Relaxed point defects in SiCd2HgO5 (P4/nmm)

Each is one defect in a periodic cell, named by the atoms that it adds and removes. Nearby atoms may have rearranged, and its site needn't be the most stable one. Unless it was free, the lattice is the bulk crystal's, which may come from another functional.

Na in place of one Cd atom (Cd15Hg8NaO40Si8, charge +1), loosely relaxed in r2SCAN:
72
Lattice="0 0 -10.0987 6.8448 6.8448 -5.0494 6.8448 -6.8448 -5.0494" pbc="T T T"
O 11.8 -1.83 -18.13
Cd 10.324 -0.045 -17.626
O 9.786 -1.737 -16.148
O 11.922 0.428 -16.102
Si 8.498 -1.676 -15.159
Hg 8.538 1.72 -15.2
Si 8.512 5.119 -15.18
Si 11.949 1.711 -15.122
Hg 8.252 -5.152 -15.021
O 8.483 -0.353 -14.188
O 6.351 1.721 -14.179
O 8.495 3.794 -14.206
O 8.462 -2.896 -14.083
O 10.69 1.733 -14.074
O 5.043 -1.711 -13.075
O 11.967 -1.684 -13.095
O 7.581 -5.127 -12.871
Cd 10.329 -3.34 -12.778
Cd 10.22 -0.046 -12.719
Cd 6.789 3.425 -12.68
Cd 10.199 3.468 -12.701
Cd 3.447 -3.438 -12.567
Cd 6.707 -3.129 -12.59
Cd 6.85 0.126 -12.615
Na 6.667 6.559 -12.595
O 8.618 1.699 -12.123
O 2.938 -1.709 -11.161
O 9.831 -1.702 -11.175
O 5.088 0.439 -11.183
O 11.972 0.398 -11.151
O 5.114 2.973 -11.173
O 7.266 -1.541 -11.091
O 7.283 4.965 -11.105
O 5.121 -3.816 -11.035
Si 11.801 1.712 -10.306
Hg 5.148 5.106 -10.2
Si 8.582 -1.662 -10.129
Hg 5.061 -1.622 -10.139
Si 5.071 1.712 -10.145
Si 8.569 5.069 -10.132
Hg 8.43 -5.152 -10.006
Hg 8.548 1.715 -10.002
O 3.769 1.717 -9.176
O 8.517 -2.957 -9.128
O 1.674 -0.503 -9.079
O 8.668 -0.395 -9.083
O 6.353 1.691 -9.113
O 8.661 3.805 -9.076
O 6.399 -5.147 -9.041
O 11.399 1.71 -8.79
O 5.14 -1.752 -8.019
Cd 3.439 -0.077 -7.714
Cd 6.836 -3.366 -7.623
Cd 10.203 -3.449 -7.569
Cd 6.86 0.004 -7.619
Cd 6.845 3.409 -7.623
Cd 6.826 6.774 -7.637
O 8.637 1.699 -7.25
O 2.036 1.734 -7.092
O 8.484 -5.124 -7.001
O 5.11 0.453 -6.165
O 5.114 2.978 -6.152
O 5.133 -3.811 -6.087
O 2.997 -1.733 -6.11
O 7.23 -1.682 -6.099
O 7.234 5.116 -6.115
Hg 5.105 -1.569 -5.093
Si 5.079 1.713 -5.116
Hg 5.136 5.035 -5.077
O 1.687 -0.489 -4.063
O 3.782 1.689 -4.11
Cd 3.362 0.015 -2.534

Na in place of one Cd atom (Cd31Hg16NaO80Si16, charge -1), relaxed in r2SCAN:
144
Lattice="-13.6896 0 0 0 -13.6896 0 -6.8448 -6.8448 10.0987" pbc="T T T"
Hg -5.121 -11.988 0.033
Si -1.696 -11.956 0.003
Si -5.132 -8.558 0.002
Hg -11.988 -5.12 0.033
Si -8.558 -5.132 0.002
Hg -5.138 -5.138 0.024
Si -11.955 -1.696 0.003
Hg -12.009 -12.008 0.068
O -11.928 -14.126 1.019
O -5.136 -14.138 1.028
O -9.818 -11.969 1
O -7.265 -11.974 1.012
O -2.986 -11.982 1.013
O -14.125 -11.929 1.019
O -11.97 -9.819 1.001
O -5.122 -9.832 1.026
O -11.974 -7.266 1.012
O -5.136 -7.281 1.023
O -2.999 -5.16 1.015
O -14.137 -5.136 1.027
O -9.832 -5.122 1.026
O -7.281 -5.136 1.023
O -11.983 -2.987 1.013
O -5.161 -3 1.015
O -1.713 -8.555 2.1
O -8.545 -8.544 2.089
O -1.844 -1.844 2.079
O -8.556 -1.711 2.1
Na -13.704 -13.706 2.514
Cd -10.305 -13.652 2.537
Cd -6.846 -13.689 2.523
Cd -3.389 -13.723 2.514
Cd -13.652 -10.306 2.537
Cd -6.83 -10.269 2.525
Cd -3.402 -10.286 2.526
Cd -10.241 -10.242 2.515
Cd -3.42 -6.858 2.525
Cd -13.689 -6.846 2.523
Cd -10.269 -6.83 2.525
Cd -6.844 -6.844 2.523
Cd -13.723 -3.389 2.514
Cd -10.286 -3.402 2.526
Cd -6.858 -3.42 2.525
Cd -3.444 -3.444 2.533
O -5.134 -11.979 2.951
O -11.836 -11.837 2.971
O -11.977 -5.135 2.951
O -5.143 -5.144 2.96
O -13.255 -15.453 4.032
O -10.704 -15.395 4.038
O -6.424 -15.402 4.036
O -3.872 -15.41 4.047
O -15.452 -13.255 4.032
O -8.552 -13.241 4.02
O -15.394 -10.704 4.038
O -8.526 -10.688 4.036
O -13.241 -8.554 4.02
O -6.408 -8.551 4.025
O -3.857 -8.566 4.026
O -10.689 -8.527 4.036
O -15.401 -6.424 4.036
O -8.55 -6.408 4.025
O -15.409 -3.872 4.047
O -8.565 -3.857 4.026
Hg -15.372 -15.373 4.983
Si -11.995 -15.424 5.047
Hg -8.569 -15.389 5.016
Si -15.423 -11.995 5.047
Hg -15.389 -8.57 5.015
Hg -8.55 -8.551 5.026
Si -5.132 -8.556 5.048
Si -8.555 -5.133 5.048
Si -5.145 -15.401 5.058
Hg -12.036 -12.035 5.062
Si -8.554 -11.97 5.05
Hg -5.138 -11.978 5.078
Si -11.97 -8.555 5.051
Si -15.401 -5.145 5.058
Hg -11.978 -5.138 5.078
Hg -5.124 -5.123 5.088
O -11.961 -16.69 6.089
O -5.148 -16.675 6.086
O -12.001 -14.146 6.08
O -5.149 -14.123 6.078
O -16.689 -11.961 6.089
O -14.145 -12.001 6.079
O -9.836 -11.978 6.064
O -7.28 -11.974 6.079
O -11.978 -9.837 6.064
O -5.141 -9.83 6.072
O -11.975 -7.281 6.079
O -5.127 -7.278 6.068
O -16.674 -5.147 6.085
O -14.122 -5.148 6.078
O -9.829 -5.141 6.072
O -7.277 -5.127 6.068
O -15.413 -15.411 7.135
O -8.558 -15.394 7.145
O -15.395 -8.558 7.145
O -8.546 -8.545 7.157
Cd -17.112 -17.112 7.573
Cd -13.691 -17.112 7.561
Cd -10.266 -17.112 7.574
Cd -6.842 -17.113 7.587
Cd -17.112 -13.692 7.562
Cd -13.709 -13.709 7.576
Cd -10.272 -13.688 7.563
Cd -6.853 -13.682 7.575
Cd -17.112 -10.267 7.574
Cd -13.688 -10.273 7.563
Cd -10.268 -10.268 7.571
Cd -6.847 -10.262 7.585
Cd -13.682 -6.853 7.574
Cd -17.112 -6.843 7.587
Cd -10.262 -6.847 7.585
Cd -6.826 -6.826 7.576
O -18.81 -18.812 8.014
O -11.975 -18.831 8.003
O -18.829 -11.976 8.003
O -11.988 -11.99 7.992
O -15.387 -17.549 9.06
O -8.571 -17.534 9.06
O -17.549 -15.388 9.061
O -13.256 -15.409 9.082
O -10.704 -15.395 9.076
O -6.412 -15.386 9.069
O -15.409 -13.256 9.082
O -8.561 -13.255 9.07
O -15.394 -10.704 9.075
O -8.558 -10.699 9.082
O -17.534 -8.573 9.06
O -13.255 -8.562 9.07
O -10.7 -8.559 9.082
O -6.389 -8.537 9.07
O -15.385 -6.412 9.069
O -8.536 -6.389 9.07
Si -15.39 -18.822 10.089
Si -18.822 -15.39 10.089
Hg -15.411 -15.412 10.058
Hg -8.554 -15.396 10.072
Si -8.565 -11.98 10.097
Hg -15.396 -8.555 10.072
Si -11.98 -8.565 10.097
Hg -8.505 -8.505 10.083
